Relaxed structures from a DFT study of a free-standing (001) film of 6 cation layers cut from monoclinic (P21/c) HfO2; with 1 × (O added as a peroxide) on each face per 26 Å² cell

They can include metastable forms, forms that only their symmetry keeps from distorting, and reference structures, such as a clean host or a free molecule. Many lattices were held, and may come from another functional. Learned potentials proposed many of the starting structures, and made any amorphous part.

A film (12 Hf and 26 O atoms), relaxed in r2SCAN+rVV10:
38
Lattice="5.0868 0 0 0 5.1829 0 0 0 29.3" pbc="T T F"
O 4.592 0.957 6.993
O 3.544 2.037 7.003
O 1.335 4.093 7.436
Hf 2.802 0.213 7.955
Hf 0.096 2.732 8.256
O 1.57 1.476 8.805
O 3.613 3.931 9.171
O 3.98 1.27 9.597
O 0.831 3.528 10.111
Hf 2.486 2.368 10.54
Hf 4.725 4.968 10.899
O 1.266 0.96 11.329
O 3.16 3.875 11.861
O 3.612 1.335 12.182
O 0.409 4.235 12.761
Hf 2.067 0.219 13.14
Hf 4.288 2.811 13.544
O 0.854 1.646 13.914
O 2.73 3.911 14.504
O 3.193 1.263 14.796
O 5.069 3.528 15.387
Hf 1.635 2.364 15.756
Hf 3.856 4.956 16.161
O 0.427 0.94 16.54
O 2.311 3.84 17.118
O 2.763 1.3 17.44
O 4.657 4.215 17.972
Hf 1.198 0.207 18.402
Hf 3.437 2.807 18.76
O 0.005 1.647 19.19
O 1.943 3.905 19.704
O 2.31 1.243 20.129
O 4.352 3.699 20.495
Hf 0.74 2.443 21.045
Hf 3.121 4.962 21.345
O 4.588 1.081 21.865
O 2.378 3.138 22.298
O 1.331 4.218 22.307

A film (12 Hf and 26 O atoms), relaxed in r2SCAN+rVV10:
38
Lattice="5.0868 0 0 0 5.1829 0 0 0 29.3" pbc="T T F"
O 3.996 1.852 7.01
O 1.443 4.222 7.312
O 0.022 4.627 7.262
Hf 3.12 0.371 7.93
Hf 0.081 2.822 8.271
O 1.707 1.58 8.622
O 3.551 3.916 9.267
O 4.088 1.28 9.57
O 0.843 3.533 10.149
Hf 2.502 2.391 10.493
Hf 4.721 4.956 10.93
O 1.302 0.928 11.255
O 3.148 3.851 11.895
O 3.631 1.334 12.145
O 0.388 4.276 12.788
Hf 2.072 0.231 13.112
Hf 4.273 2.814 13.538
O 0.874 1.686 13.865
O 2.718 3.935 14.504
O 3.199 1.277 14.767
O 5.048 3.513 15.389
Hf 1.632 2.378 15.733
Hf 3.848 4.965 16.145
O 0.437 0.931 16.5
O 2.302 3.845 17.107
O 2.764 1.31 17.415
O 4.644 4.238 17.962
Hf 1.196 0.216 18.379
Hf 3.43 2.817 18.742
O 0.009 1.667 19.159
O 1.937 3.919 19.688
O 2.31 1.256 20.107
O 4.345 3.705 20.48
Hf 0.737 2.454 21.023
Hf 3.115 4.971 21.326
O 4.586 1.089 21.838
O 2.373 3.147 22.28
O 1.326 4.227 22.29

A film (12 Hf and 26 O atoms), relaxed in r2SCAN+rVV10:
38
Lattice="5.0868 0 0 0 5.1829 0 0 0 29.2" pbc="T T F"
O 4.011 1.829 6.983
O 0.029 4.6 7.225
O 1.452 4.204 7.295
Hf 3.133 0.349 7.902
Hf 0.092 2.799 8.247
O 1.722 1.564 8.592
O 3.561 3.894 9.242
O 4.103 1.255 9.54
O 0.847 3.501 10.135
Hf 2.516 2.369 10.465
Hf 4.733 4.936 10.906
O 1.324 0.893 11.218
O 3.158 3.83 11.873
O 3.647 1.317 12.109
O 0.387 4.276 12.78
Hf 2.088 0.21 13.08
Hf 4.286 2.789 13.511
O 0.905 1.692 13.811
O 2.724 3.91 14.484
O 3.218 1.243 14.716
O 5.038 3.462 15.388
Hf 1.656 2.364 15.689
Hf 3.854 4.942 16.12
O 0.468 0.878 16.421
O 2.294 3.835 17.091
O 2.784 1.323 17.327
O 4.618 4.259 17.982
Hf 1.209 0.217 18.294
Hf 3.425 2.783 18.735
O 0.007 1.651 19.066
O 1.839 3.898 19.66
O 2.381 1.259 19.958
O 4.219 3.589 20.608
Hf 0.763 2.354 20.953
Hf 2.809 4.804 21.298
O 4.49 0.95 21.907
O 0.826 0.552 21.97
O 1.931 3.324 22.217
